Relaxed structures from a DFT study of interstitial Ta in GaAl7N8 (Cm)

They can include metastable forms and reference structures, such as a clean host or a free molecule. Learned potentials proposed many of the starting structures, and made any amorphous part.

A periodic cell (Al56Ga8N64Ta, charge +2, atomic moments summing to 2.1 μB), relaxed in r2SCAN:
129
Lattice="-10.0192 -6.2314 0.0014 10.0192 -6.2314 -0.0014 -0.0004 -6.2314 10.7936" pbc="T T T"
Al -0.019 -9.399 0.002
Ga -5.016 -9.329 0.001
N -1.925 -9.335 0.011
N -2.108 -6.183 0.016
N 8.04 -6.235 0.007
Ga 9.992 -6.225 0.002
N -2.214 -3.142 0
Ga 0.475 -6.441 0.096
Al 0.9 -2.989 0.067
Al -2.523 -10.899 0.914
N 0.608 -10.888 0.922
Al 2.507 -10.899 0.909
N -4.439 -7.758 0.928
Al -2.52 -7.772 0.912
Al 7.482 -7.796 0.914
N 5.576 -7.742 0.939
N 5.567 -4.697 0.917
N 0.698 -7.976 1.009
Al 2.61 -7.873 0.958
Al -7.391 -7.641 0.994
N -4.53 -4.708 0.975
Al -2.699 -4.665 1.035
N 0.742 -4.659 0.983
Al 2.647 -4.728 0.981
N 0.729 -1.471 0.989
Al -4.974 -10.905 2.739
N -1.906 -10.898 2.698
Al 0 -10.909 2.698
N 3.068 -10.906 2.721
Al 4.953 -10.903 2.749
Al -4.979 -7.782 2.736
N -1.903 -7.783 2.7
Al -0.012 -7.801 2.742
N 3.13 -7.784 2.737
Al 5.023 -7.784 2.729
N 8.123 -7.795 2.694
Al 10.017 -7.792 2.705
N -1.903 -4.662 2.726
Al -0.011 -4.665 2.725
N 3.153 -4.678 2.747
N -6.867 -7.777 2.752
Al -2.477 -12.462 3.6
N 0.587 -12.472 3.585
Al 2.484 -12.461 3.613
Al -7.489 -9.342 3.617
N -4.4 -9.342 3.612
Al -2.507 -9.345 3.598
N 0.619 -9.349 3.558
Al 2.51 -9.342 3.613
N 5.605 -9.347 3.603
Al 7.505 -9.336 3.607
N -4.374 -6.218 3.567
Al -2.486 -6.226 3.615
N 0.591 -6.231 3.598
Al 2.499 -6.232 3.613
N 5.654 -6.232 3.573
N 0.633 -3.112 3.558
Ga -5.013 -12.455 5.398
N -1.896 -12.451 5.41
Al 0 -12.484 5.355
N 3.072 -12.476 5.391
N -6.914 -9.347 5.409
Al -5.008 -9.344 5.404
N -1.954 -9.343 5.404
Ga -0.011 -9.317 5.363
N 3.126 -9.328 5.398
Al 5.03 -9.333 5.396
N 8.065 -9.337 5.401
Ga 10.013 -9.343 5.394
Ga -4.998 -6.234 5.394
N -1.9 -6.227 5.407
Al 0 -6.225 5.405
N 3.051 -6.222 5.401
N 0.684 -10.937 6.17
Al 2.571 -10.902 6.242
Al -2.502 -14.011 6.298
N 0.606 -13.978 6.324
Al 2.499 -14.026 6.292
Al -7.531 -10.897 6.3
N -4.397 -10.869 6.327
Al -2.514 -10.899 6.296
N 5.631 -10.867 6.311
Al 7.523 -10.901 6.301
N -4.395 -7.818 6.32
Al -2.507 -7.775 6.297
N 0.609 -7.757 6.328
Al 2.503 -7.778 6.288
N 5.63 -7.811 6.318
N 0.598 -4.699 6.324
Al 0.132 -10.904 7.853
N -1.914 -14.014 8.105
Al -0.018 -14.022 8.092
N 3.084 -14.022 8.085
Al 4.972 -14.009 8.071
N -6.951 -10.9 8.09
Al -5.068 -10.902 8.075
N -1.867 -10.88 8.111
N 3.139 -10.912 8.058
Al 5.042 -10.907 8.079
N 8.104 -10.899 8.107
Al 10.01 -10.902 8.099
N -1.915 -7.772 8.099
Al -0.02 -7.776 8.099
N 3.112 -7.77 8.077
Al 5 -7.775 8.074
Al 2.566 -12.459 8.946
N 0.641 -12.417 8.93
N 0.658 -9.373 8.948
N -4.487 -9.341 8.92
Al 2.59 -9.346 8.878
Al -2.505 -15.576 9.002
N 0.576 -15.563 9.005
Al 2.486 -15.578 8.988
Al -7.517 -12.452 8.991
Al -2.603 -12.508 8.972
N 5.582 -12.466 8.993
Al 7.495 -12.452 8.996
N -4.464 -12.449 8.973
Al -2.647 -9.258 8.957
N 5.595 -9.335 8.962
N 0.605 -6.238 8.967
Ta -0.8 -10.798 10.074
N 3.062 -15.598 10.776
N 3.063 -12.498 10.788
Al 5.012 -12.476 10.788
N -6.895 -12.425 10.774
Al -5.005 -12.446 10.787
Ga -5.005 -9.346 10.791
N 2.907 -9.318 10.791

A periodic cell (Al28Ga4N32Ta, charge +2, atomic moments summing to 2.1 μB), relaxed in r2SCAN:
65
Lattice="-5.0094 -6.2314 -5.3961 5.0094 -6.2314 5.3961 -5.0098 -6.2314 5.3975" pbc="T T T"
Ga -4.998 -6.241 -5.379
Al -4.907 -7.867 -2.704
Al -7.49 -9.407 -1.788
N -4.327 -9.372 -1.785
N -4.448 -6.261 -1.802
Al -2.528 -6.258 -1.827
Al -2.491 -3.137 -1.817
Al -2.451 -9.349 -1.714
N -6.949 -9.36 0.008
Ga -5.005 -9.351 0.015
Ga -0.106 -6.337 0.036
Al -4.979 -6.247 0.013
N -1.994 -6.239 -0.023
N -1.925 -3.154 -0.017
N -1.938 -12.498 0.065
N -1.878 -9.349 0.069
Al -0.074 -3.054 0.065
N -4.389 -10.951 0.898
Al -7.515 -10.93 0.886
Al -2.506 -10.92 0.917
N 0.62 -10.89 0.93
N -4.395 -7.759 0.933
Al -2.514 -7.79 0.895
N 0.644 -7.837 0.919
Al -2.505 -4.688 0.923
N 0.652 -1.587 0.92
N 0.732 -4.589 1.072
N -1.78 -14.208 2.619
Al -5.09 -10.943 2.6
N -1.795 -7.67 2.631
N -6.896 -14.052 2.711
Al -4.994 -14.096 2.677
N -6.939 -10.935 2.688
N -1.908 -10.916 2.747
Al 0.028 -10.918 2.696
Al -5 -7.769 2.702
Al 0.089 -7.76 2.696
N -1.866 -4.692 2.702
Al 0.033 -4.683 2.778
Al -2.237 -12.714 3.447
N -4.272 -12.571 3.422
N 0.614 -9.358 3.547
Al -2.328 -9.135 3.472
N -4.37 -15.593 3.624
N -4.352 -9.3 3.554
N -4.335 -6.264 3.592
Al -2.454 -6.213 3.614
N 0.645 -6.241 3.63
Al 2.53 -6.271 3.673
Ta -3.436 -10.972 4.529
Al -4.984 -15.599 5.417
N -1.904 -12.458 5.404
N -1.962 -9.397 5.388
Ga 0.03 -9.382 5.385
N -1.876 -6.256 5.406
Al 0.024 -6.263 5.407
Al -2.487 -14.04 6.311
N 0.598 -10.958 6.349
Al -2.484 -7.799 6.304
N 0.615 -7.811 6.303
Al 2.499 -7.845 6.283
Al -2.278 -10.903 6.611
N -1.889 -14.026 8.112
Al 0.101 -10.931 8.176
N -1.775 -10.931 8.309

A periodic cell (Al28Ga4N32Ta, charge +2, atomic moments summing to 2 μB), relaxed in r2SCAN:
65
Lattice="-5.0094 -6.2314 -5.3961 5.0094 -6.2314 5.3961 -5.0098 -6.2314 5.3975" pbc="T T T"
Al -4.798 -7.503 -2.529
N -4.41 -9.298 -1.844
Al -2.479 -9.298 -1.766
Al -2.434 -6.126 -1.769
N -4.322 -6.024 -1.692
N -1.845 -3.064 -0.095
N -6.925 -12.435 0.03
Al -5.029 -12.445 0.05
N -1.939 -12.406 0.025
Ga -0.008 -12.401 0.019
N -6.975 -9.298 0.04
Ga -5.035 -9.298 0.026
N -1.912 -9.298 0.022
Al -0.014 -9.298 0.048
N -1.939 -6.189 0.024
Ga -0.008 -6.194 0.019
Al -7.51 -10.871 0.921
N -4.388 -10.904 0.886
Al -2.497 -10.849 0.913
N 0.622 -10.829 0.94
N 0.622 -7.767 0.94
N -4.388 -7.692 0.886
Al -2.497 -7.746 0.913
Al -2.601 -4.695 0.888
N 0.595 -4.574 0.955
N 0.595 -1.56 0.955
Ta -0.909 -3.067 1.812
Al -4.989 -10.876 2.649
Al -4.989 -7.721 2.65
N -6.947 -13.958 2.738
Al -5.035 -13.968 2.748
N -1.868 -10.86 2.699
N -6.87 -10.849 2.69
Al 0.016 -10.815 2.711
Al 0.016 -7.782 2.711
N -1.868 -7.737 2.699
N -1.84 -13.886 2.789
N -1.839 -4.711 2.79
Al 0.209 -4.863 2.868
N -4.314 -9.298 3.422
Al -2.431 -9.298 3.542
N -4.465 -15.53 3.638
N -4.391 -12.403 3.576
Al -2.497 -12.366 3.633
N 0.637 -9.299 3.584
Al 2.532 -9.298 3.553
N -4.39 -6.194 3.577
Al -2.496 -6.231 3.634
Al 2.575 -6.239 3.627
Al -2.612 -15.529 3.706
N 0.687 -6.342 3.705
Al -4.773 -9.298 5.132
N -1.916 -12.392 5.425
Al -0.02 -12.383 5.445
N -2.001 -9.298 5.392
Ga -0.023 -9.298 5.402
Al -2.501 -13.957 6.316
Al -2.489 -10.855 6.33
Al -2.489 -7.741 6.33
Al 2.409 -7.67 6.283
N 0.565 -10.869 6.369
N 0.565 -7.728 6.369
N -1.861 -13.978 8.086
N -1.937 -10.87 8.134
Al -0.026 -10.861 8.144

A periodic cell (Al28Ga4N32Ta, charge +4, atomic moments summing to 0.7 μB), relaxed in r2SCAN:
65
Lattice="-5.0094 -6.2314 -5.3961 5.0094 -6.2314 5.3961 -5.0098 -6.2314 5.3975" pbc="T T T"
Al -5.16 -7.749 -2.657
N -4.581 -9.403 -1.894
N -4.408 -6.269 -1.845
Al -2.53 -6.242 -1.817
Al -1.643 -9.309 -1.597
Al -4.884 -6.409 -0.077
Al -0.22 -3.079 -0.127
Ga -0.04 -12.454 0.036
N -6.876 -12.355 -0.039
Al -4.977 -12.396 0.005
N -1.97 -12.448 0.019
Ga -5.038 -9.379 0.012
N -7.021 -9.327 0.015
N -2.038 -6.252 0.009
Ga -0.073 -6.246 0.009
N -2.063 -3.095 -0.013
N -1.79 -9.348 0.178
Al 0.112 -9.337 0.216
Al -7.507 -10.878 0.935
N -4.387 -10.918 0.946
N -4.374 -7.835 0.944
Al -2.598 -4.677 0.862
Al -2.504 -10.895 0.967
N 0.636 -10.931 0.976
Al -2.502 -7.816 0.973
N 0.63 -7.74 0.974
N 0.292 -4.59 0.996
N 0.653 -1.68 0.96
Ta 1.584 -3.438 1.817
N -6.91 -14.064 2.671
N -2.018 -14.01 2.697
Al -4.957 -13.921 2.68
N -6.915 -10.917 2.716
Al -5.026 -10.892 2.709
Al -0.027 -10.925 2.732
Al -5.045 -7.813 2.697
Al -0.026 -7.77 2.727
N -2.203 -4.667 2.714
N -1.915 -10.902 2.764
N -1.919 -7.791 2.768
Al -0.356 -4.79 2.84
N 0.591 -9.345 3.528
Al 2.471 -9.338 3.543
Al -2.602 -15.524 3.644
N -4.416 -12.425 3.611
Al -2.527 -12.438 3.63
Al -2.558 -9.358 3.621
N -4.456 -9.348 3.611
N -4.433 -6.3 3.621
Al -2.579 -6.281 3.629
N 0.555 -6.208 3.606
Al 2.465 -6.221 3.611
N -4.6 -15.537 3.674
N -1.786 -12.565 5.346
Ga 0.076 -9.235 5.329
N -1.962 -9.327 5.479
Al -1.556 -11.028 6.22
Al -2.362 -7.604 6.221
Al -2.497 -13.985 6.326
N 0.422 -10.964 6.285
Al 2.446 -7.755 6.299
N 0.569 -7.71 6.312
N -1.92 -13.988 8.111
N -1.823 -10.859 8.125
Al 0.199 -10.96 8.175

A periodic cell (Al28Ga4N32Ta, charge +2, atomic moments summing to 2.1 μB), relaxed in r2SCAN:
65
Lattice="-5.0094 -6.2314 -5.3961 5.0094 -6.2314 5.3961 -5.0098 -6.2314 5.3975" pbc="T T T"
Al -5.027 -7.815 -2.714
Al -7.413 -9.364 -1.979
N -4.475 -9.371 -1.868
Al -2.55 -9.325 -1.779
Al -2.501 -6.303 -1.783
N -4.396 -6.339 -1.745
Al -2.436 -3.218 -1.728
N -7.133 -9.387 -0.054
Ga -0.03 -12.436 0.036
Ga -5.042 -9.399 -0.039
N -2.012 -6.256 0.011
Ga -0.05 -6.25 0.008
N -1.966 -12.433 0.064
N -2.298 -9.314 0.061
N -1.942 -3.125 0.054
Al -0.053 -3.127 0.059
Al -7.446 -11.007 0.944
Al -2.697 -10.941 0.897
N 0.792 -7.761 0.89
N -4.745 -7.749 0.929
Al -2.847 -7.708 0.861
Al -2.539 -4.696 0.903
N 0.58 -4.662 0.921
N 0.589 -1.582 0.919
N -4.565 -10.976 0.952
N 0.653 -10.864 0.976
Ta -0.814 -9.146 1.677
N -2.285 -7.841 2.64
N -6.919 -14.045 2.695
Al -5.026 -14.032 2.672
N -1.896 -13.977 2.672
N -6.948 -10.969 2.733
Al -5.076 -10.953 2.742
N -1.927 -10.856 2.687
N -1.899 -4.745 2.672
Al -0.018 -4.713 2.683
Al 0.099 -11.081 2.798
Al -5.072 -7.784 2.774
Al 0.877 -7.675 2.772
N -4.308 -15.576 3.458
N 0.646 -9.394 3.533
N -4.422 -12.489 3.563
Al -2.538 -12.444 3.571
N -4.584 -9.381 3.637
Al -2.566 -6.27 3.569
N -4.488 -6.199 3.581
Al -2.703 -9.343 3.662
N 0.691 -6.133 3.67
Al 2.599 -6.068 3.686
Al -4.146 -15.573 5.248
N -1.937 -12.378 5.345
Al -0.08 -12.411 5.385
N -2.005 -9.345 5.385
Ga -0.061 -9.339 5.377
N -1.948 -6.277 5.361
Al -0.061 -6.269 5.383
Al -2.279 -13.946 6.251
Al -2.547 -10.881 6.307
N 0.584 -10.933 6.287
Al -2.534 -7.805 6.303
N 0.582 -7.764 6.285
Al 2.468 -7.782 6.295
Al -0.012 -10.878 8.066
N -1.895 -10.839 8.089
N -2.079 -13.994 8.167

A periodic cell (Al28Ga4N32Ta, charge +5), relaxed in HSE06:
65
Lattice="-5.0094 -6.2314 -5.3961 5.0094 -6.2314 5.3961 -5.0098 -6.2314 5.3975" pbc="T T T"
Ga -5.023 -6.248 -5.364
Al -4.133 -7.652 -2.62
N -4.387 -9.348 -1.913
Al -2.49 -3.116 -1.799
Al -2.349 -9.348 -1.701
N -4.312 -6.123 -1.733
Al -2.407 -6.057 -1.72
N -1.951 -12.493 0.048
N -6.945 -12.398 -0.048
Al -5.069 -12.404 -0.035
N -7.005 -9.348 -0.001
Ga -5.064 -9.348 -0.017
N -1.951 -6.202 0.048
Ga -0.014 -6.216 0.033
N -1.924 -9.348 0.067
Al -0.044 -9.348 0.099
N -2.034 -3.116 0.137
Al -7.528 -10.886 0.928
N -4.407 -10.93 0.866
Al -2.523 -10.917 0.901
N 0.611 -10.9 0.926
N -4.407 -7.766 0.866
Al -2.523 -7.779 0.901
N 0.611 -7.796 0.926
Al -2.792 -4.796 0.86
N 0.627 -4.575 0.952
N 0.627 -1.658 0.952
Ta -0.989 -3.116 1.807
N -2.023 -14.141 2.646
N -2.023 -4.555 2.646
N -7.096 -13.963 2.731
Al -5.112 -13.978 2.746
N -1.87 -10.97 2.67
N -6.863 -10.851 2.702
Al -4.98 -10.891 2.653
Al 0.016 -10.914 2.692
Al -4.98 -7.804 2.653
Al 0.016 -7.782 2.692
N -1.87 -7.725 2.67
Al 0.877 -4.812 2.776
N -4.293 -9.348 3.447
Al -2.396 -9.348 3.384
N -4.646 -15.579 3.623
N -4.428 -12.456 3.569
Al -2.521 -12.478 3.573
N 0.603 -9.348 3.568
N -4.428 -6.239 3.569
Al -2.521 -6.217 3.573
Al 2.602 -6.407 3.676
N 0.697 -6.341 3.663
Al -2.794 -15.579 3.756
Al -4.139 -9.348 5.217
N -1.936 -12.528 5.348
N -2.121 -9.348 5.322
Ga -0.073 -9.348 5.341
Al -0.059 -12.523 5.361
Al -2.346 -10.985 6.237
Al -2.345 -7.71 6.238
Al -2.519 -14.041 6.324
N 0.372 -10.945 6.33
N 0.372 -7.751 6.33
Al 2.217 -7.668 6.255
N -1.854 -14.076 8.098
N -2.087 -10.964 8.127
Al -0.103 -10.949 8.142

A periodic cell (Al28Ga4N32Ta, charge +4, net moment 1 μB), relaxed in HSE06:
65
Lattice="-5.0094 -6.2314 -5.3961 5.0094 -6.2314 5.3961 -5.0098 -6.2314 5.3975" pbc="T T T"
Al -5.009 -7.754 -2.587
N -4.361 -9.323 -1.782
Al -2.464 -3.087 -1.782
Al -2.476 -9.317 -1.729
N -4.395 -6.194 -1.738
Al -2.504 -6.201 -1.722
Ta -4.432 -12.438 0.027
N -2.196 -12.442 0.02
N -6.94 -9.357 0.032
Ga -5.014 -9.27 0.028
Al -4.982 -6.244 0.047
N -1.908 -3.12 0.023
Al -0.013 -3.096 0.031
Ga -0.015 -12.429 0.056
N -1.853 -9.303 0.061
N -1.896 -6.221 0.058
N 0.68 -7.799 0.834
Al -7.499 -10.89 0.945
Al -2.47 -7.757 0.932
Al -2.436 -4.684 0.941
N 0.65 -4.589 0.916
N 0.604 -10.866 0.962
N -4.351 -10.774 1.047
Al -2.417 -10.786 0.992
N -4.35 -7.739 0.98
N 0.511 -1.555 0.987
Al 0.182 -7.768 2.546
N -6.94 -10.897 2.735
N -1.863 -10.9 2.75
Al -5.018 -7.779 2.718
N -1.871 -4.617 2.726
Al 0.021 -4.575 2.674
N -6.905 -13.987 2.787
Al -5.012 -14.013 2.818
N -1.872 -14.003 2.786
Al -5.065 -10.883 2.78
Al 0.031 -10.887 2.759
N -1.856 -7.754 2.832
N 0.686 -6.182 3.451
Al 2.632 -6.185 3.482
N -4.392 -15.576 3.631
Al -2.499 -15.548 3.642
Al -2.479 -12.452 3.64
N -4.372 -12.427 3.565
Al -2.645 -9.464 3.563
N -4.465 -9.321 3.641
N 0.6 -9.261 3.623
N -4.48 -6.204 3.615
Al -2.633 -6.057 3.56
Al -1.211 -7.777 4.551
Al -4.966 -15.571 5.405
Ga -4.972 -12.415 5.396
N -1.871 -12.414 5.43
N -1.917 -9.231 5.399
N -1.899 -6.282 5.401
Ga 0.205 -9.511 5.503
Al -2.449 -13.999 6.277
Al -2.482 -10.875 6.32
N 0.684 -11.017 6.408
N 0.688 -7.877 6.44
Al 2.638 -7.866 6.417
Al -2.654 -7.753 6.522
N -1.896 -14.011 8.09
Al -0.002 -10.857 8.138
N -1.871 -10.825 8.095

A periodic cell (Al28Ga4N32Ta, charge +3, net moment 2 μB), relaxed in HSE06:
65
Lattice="-5.0094 -6.2314 -5.3961 5.0094 -6.2314 5.3961 -5.0098 -6.2314 5.3975" pbc="T T T"
Al -4.127 -7.669 -2.613
N -4.395 -9.378 -1.883
Al -2.446 -9.449 -1.732
N -4.325 -6.132 -1.729
Al -2.414 -6.063 -1.711
N -6.955 -12.393 -0.04
Al -5.091 -12.419 -0.005
N -1.945 -9.356 0.044
N -7.008 -9.346 -0.001
Ga -5.071 -9.338 -0.012
Ga -0.026 -6.218 0.027
Al -0.053 -9.357 0.06
N -1.955 -6.209 0.056
N -2.195 -3.089 0.078
Al -7.555 -10.882 0.92
N -4.428 -10.933 0.881
Al -2.539 -10.923 0.899
N 0.581 -10.899 0.921
N -4.429 -7.764 0.882
Al -2.541 -7.785 0.895
N 0.589 -7.81 0.921
Al -2.7 -4.739 0.887
N 0.724 -1.575 0.912
N 0.614 -4.612 0.967
Ta -0.882 -2.918 1.693
N -2.194 -14.083 2.642
N -1.897 -10.973 2.669
Al -5.016 -10.884 2.664
Al -0.012 -10.934 2.687
N -6.899 -10.84 2.699
Al -5.022 -7.793 2.668
Al -0.012 -7.818 2.687
N -1.893 -7.747 2.67
N -1.911 -4.612 2.681
N -7.104 -13.991 2.76
Al -5.101 -14.014 2.767
Al 0.122 -4.856 2.801
Al -2.41 -9.362 3.409
N -4.316 -9.344 3.455
N -4.579 -15.599 3.63
Al -2.561 -12.491 3.572
N -4.478 -12.445 3.573
N 0.548 -9.367 3.555
Al 2.469 -9.325 3.614
Al 2.512 -6.302 3.612
N -4.417 -6.25 3.567
Al -2.532 -6.22 3.573
Al -2.709 -15.578 3.693
N 0.615 -6.341 3.657
Al -4.149 -9.353 5.234
N -2.133 -9.381 5.342
N -1.953 -12.506 5.364
Al -0.063 -12.497 5.383
Ga -0.067 -9.395 5.361
N 3.011 -6.25 5.404
Ga 4.962 -6.239 5.4
Al -2.319 -7.72 6.25
Al 2.177 -7.681 6.243
Al -2.534 -14.037 6.312
Al -2.451 -11.005 6.336
N 0.449 -10.961 6.339
N 0.304 -7.761 6.329
N -1.906 -14.042 8.097
N -1.95 -10.963 8.122
Al -0.069 -10.946 8.133

A periodic cell (Al28Ga4N32Ta, charge +2, net moment 3 μB), relaxed in HSE06:
65
Lattice="-5.0094 -6.2314 -5.3961 5.0094 -6.2314 5.3961 -5.0098 -6.2314 5.3975" pbc="T T T"
Al -4.129 -7.676 -2.626
N -4.371 -9.393 -1.868
Al -2.439 -9.451 -1.729
N -4.32 -6.135 -1.73
Al -2.41 -6.068 -1.71
N -6.947 -12.379 -0.05
Al -5.089 -12.412 -0.008
N -7.012 -9.344 -0.014
Ga -5.069 -9.34 -0.023
Ga -0.03 -6.203 0.039
N -1.944 -9.356 0.053
Al -0.053 -9.358 0.059
N -1.963 -6.199 0.064
N -2.291 -3.081 0.056
Al -7.558 -10.879 0.909
N -4.427 -10.931 0.889
Al -2.539 -10.929 0.902
N 0.579 -10.896 0.919
N -4.43 -7.768 0.885
Al -2.542 -7.78 0.896
N 0.587 -7.81 0.917
Al -2.694 -4.705 0.896
N 0.78 -1.532 0.891
N 0.643 -4.627 0.978
Ta -0.826 -2.912 1.68
N -2.281 -14.066 2.643
N -1.9 -10.974 2.671
Al -5.021 -10.879 2.67
Al -0.017 -10.943 2.682
N -6.905 -10.842 2.691
Al -5.024 -7.798 2.672
Al -0.018 -7.817 2.682
N -1.897 -7.747 2.671
N -1.92 -4.625 2.687
N -7.091 -13.995 2.77
Al -5.069 -14.014 2.773
Al 0.107 -4.859 2.805
Al -2.404 -9.363 3.418
N 0.531 -9.371 3.534
N -4.311 -9.344 3.46
N -4.584 -15.611 3.637
Al -2.567 -12.497 3.571
N -4.492 -12.431 3.586
Al 2.46 -9.326 3.615
N -4.422 -6.256 3.566
Al 2.513 -6.305 3.616
Al -2.536 -6.212 3.57
Al -2.701 -15.572 3.659
N 0.617 -6.346 3.656
Al -4.143 -9.341 5.248
N -2.123 -9.387 5.344
N -1.949 -12.507 5.364
Al -0.06 -12.5 5.382
Ga -0.033 -9.399 5.36
N 3.001 -6.257 5.408
Ga 4.961 -6.251 5.404
Al -2.535 -14.038 6.303
Al -2.441 -11.007 6.342
N 0.444 -10.973 6.345
N 0.267 -7.752 6.324
Al -2.283 -7.714 6.25
Al 2.168 -7.711 6.261
N -1.91 -14.045 8.089
N -1.94 -10.969 8.13
Al -0.066 -10.952 8.137

A periodic cell (Al28Ga4N32Ta, charge +1, net moment 2 μB), relaxed in HSE06:
65
Lattice="-5.0094 -6.2314 -5.3961 5.0094 -6.2314 5.3961 -5.0098 -6.2314 5.3975" pbc="T T T"
Al -4.983 -7.775 -2.715
Al -2.431 -9.299 -1.765
N -4.485 -6.232 -1.809
Al -2.561 -6.232 -1.773
Al -2.431 -3.166 -1.765
N -4.311 -9.19 -1.714
N -6.911 -12.464 0.008
N -1.972 -12.464 0.004
Ga -0.021 -12.464 0.019
N -6.995 -9.367 -0.007
Ga -5.08 -9.325 0.029
N -1.899 -9.345 0.024
Al -4.951 -6.232 0.039
N -1.899 -3.12 0.024
Al 0.005 -9.342 0.051
N -2.416 -6.232 0.079
Al 0.005 -3.123 0.051
N -4.399 -10.912 0.831
Al -7.522 -10.922 0.913
Al -2.504 -10.902 0.891
N 0.619 -10.898 0.915
Al -2.684 -7.886 0.89
Al -2.684 -4.579 0.89
N 0.619 -1.567 0.915
N -4.533 -7.798 1.006
N 0.671 -7.972 1.1
N 0.671 -4.493 1.1
Ta -0.707 -6.233 1.447
Al -4.987 -14.05 2.594
Al -4.987 -10.878 2.595
N -1.847 -14.08 2.667
N -6.878 -13.986 2.708
N -6.878 -10.941 2.708
Al 0.026 -10.921 2.681
N -1.847 -10.847 2.667
N -1.858 -7.787 2.685
N -1.858 -4.678 2.685
Al -5.051 -7.796 2.777
Al 0.131 -8.026 2.87
Al 0.132 -4.439 2.871
N -4.137 -12.464 3.13
Al -2.288 -12.464 3.491
N 0.547 -6.232 3.529
Al -2.521 -15.573 3.593
N -4.424 -15.548 3.617
N -4.425 -9.38 3.617
Al -2.521 -9.355 3.593
N -4.396 -6.232 3.586
Al -2.526 -6.232 3.644
Al 2.483 -6.232 3.606
N 0.698 -9.506 3.682
Ga -4.607 -12.464 4.853
N -1.968 -12.464 5.386
Ga -0.071 -9.371 5.425
N -1.986 -9.329 5.389
Al -0.008 -6.232 5.374
N 0.61 -7.784 6.227
Al -2.485 -14.043 6.345
Al -2.485 -10.885 6.345
Al -2.512 -7.774 6.309
Al 2.505 -7.794 6.287
N 0.476 -10.898 6.402
N -1.923 -14.03 8.157
N -1.923 -10.897 8.157
Al -0.042 -10.9 8.173

A periodic cell (Al28Ga4N32Ta, net moment 1 μB), relaxed in HSE06:
65
Lattice="-5.0094 -6.2314 -5.3961 5.0094 -6.2314 5.3961 -5.0098 -6.2314 5.3975" pbc="T T T"
Al -4.995 -7.758 -2.573
Al -2.104 -3.113 -1.967
N -4.343 -9.344 -1.822
Al -2.457 -9.344 -1.82
N -4.393 -6.179 -1.771
Al -2.5 -6.236 -1.811
N -1.895 -12.398 -0.051
N -1.895 -6.291 -0.052
N -6.956 -9.344 0.034
Ga -5.011 -9.344 0.005
N -1.895 -9.344 -0.02
Al 0.009 -9.345 0.012
N -1.835 -3.112 0.021
Al -2.511 -10.899 0.849
Al -2.511 -7.79 0.849
N -4.395 -10.963 0.85
Al -7.521 -10.912 0.898
N 0.615 -10.853 0.929
N 0.615 -7.836 0.929
N -4.395 -7.725 0.85
Al -2.181 -4.796 1.013
N 0.395 -4.754 1.012
N 0.397 -1.472 1.011
N -6.856 -11.008 2.638
Al -5.017 -11.011 2.6
Al -5.017 -7.677 2.601
N -6.91 -14.025 2.654
Al -4.969 -14.032 2.667
N -1.939 -10.862 2.672
Al 0.031 -10.846 2.74
N -1.939 -7.826 2.672
Al 0.031 -7.843 2.74
N -1.837 -14.011 2.842
N -1.837 -4.678 2.843
Al 0.014 -4.699 2.824
N 1.008 -9.344 3.334
N -4.707 -9.344 3.419
Al -2.843 -9.344 3.354
N -4.415 -15.576 3.606
Al -2.509 -15.576 3.639
N -4.363 -12.468 3.565
Al -2.484 -12.432 3.619
Al -2.484 -6.256 3.619
N 0.616 -6.279 3.625
N -4.363 -6.221 3.565
Al 2.509 -6.222 3.585
Ga -1.199 -9.349 5.135
N -2.952 -9.345 5.332
Ga -5.004 -18.604 5.366
Ga -5.004 -12.549 5.365
N -1.935 -12.415 5.427
Al 0.013 -12.33 5.414
Al -4.865 -9.344 5.411
Ta 0.965 -9.345 5.351
Al 0.013 -6.358 5.415
N -1.935 -6.274 5.426
Al -2.512 -14.008 6.294
Al -2.732 -10.994 6.361
Al -2.729 -7.697 6.36
Al 2.826 -7.662 6.409
N 0.959 -11.076 6.455
N 0.958 -7.614 6.454
N -1.847 -13.912 8.034
N -1.901 -10.896 8.05
Al 0.04 -10.888 8.064

A periodic cell (Al28Ga4N32Ta, charge -1), relaxed in HSE06:
65
Lattice="-5.0094 -6.2314 -5.3961 5.0094 -6.2314 5.3961 -5.0098 -6.2314 5.3975" pbc="T T T"
Al -4.994 -7.751 -2.577
Al -2.125 -3.113 -1.963
N -4.349 -9.344 -1.83
Al -2.465 -9.344 -1.821
N -4.395 -6.174 -1.775
Al -2.502 -6.224 -1.807
N -1.882 -12.386 -0.059
N -1.882 -6.303 -0.06
N -6.961 -12.493 0.028
N -6.963 -9.345 0.031
Ga -5.016 -9.344 0
N -1.9 -9.344 -0.021
Al 0.006 -9.344 0.011
N -1.826 -3.113 0.007
N -4.402 -10.965 0.834
Al -2.517 -10.901 0.849
Al -2.518 -7.787 0.849
N -4.402 -7.724 0.835
Al -7.526 -10.905 0.909
N 0.612 -10.846 0.94
N 0.612 -7.843 0.94
Al -2.154 -4.796 0.998
N 0.376 -4.769 1.003
N 0.377 -1.457 1.003
Al -4.992 -14.065 2.604
N -6.837 -11.006 2.64
Al -4.994 -11.002 2.599
Al -4.994 -7.687 2.6
N -6.94 -14.01 2.665
N -1.944 -10.877 2.663
N -1.944 -7.812 2.663
N -1.831 -14.017 2.84
Al 0.015 -10.821 2.771
Al 0.015 -7.868 2.771
N -1.831 -4.672 2.84
Al 0.016 -4.706 2.82
N 1.033 -9.345 3.316
N -4.653 -9.344 3.407
Al -2.757 -9.344 3.428
N -4.369 -12.49 3.544
N -4.37 -6.199 3.544
N -4.42 -15.576 3.6
Al -2.516 -15.576 3.632
Al -2.493 -12.443 3.609
N 0.615 -6.284 3.622
Al -2.493 -6.246 3.609
Al 2.508 -6.234 3.589
Ga -4.998 -18.582 5.349
Ga -4.998 -12.57 5.349
N -1.951 -12.427 5.425
Al 0.005 -12.317 5.407
Al -4.864 -9.344 5.396
N -2.979 -9.345 5.356
Ga -1.198 -9.345 5.353
Ta 0.941 -9.345 5.378
Al 0.005 -6.371 5.407
Al -2.516 -14.015 6.305
N 1.007 -11.117 6.442
Al -2.746 -11.001 6.363
Al -2.746 -7.689 6.363
Al 2.855 -7.661 6.394
N 1.006 -7.572 6.441
N -1.827 -13.915 8.036
Al 0.018 -10.856 8
N -1.931 -10.91 8.062
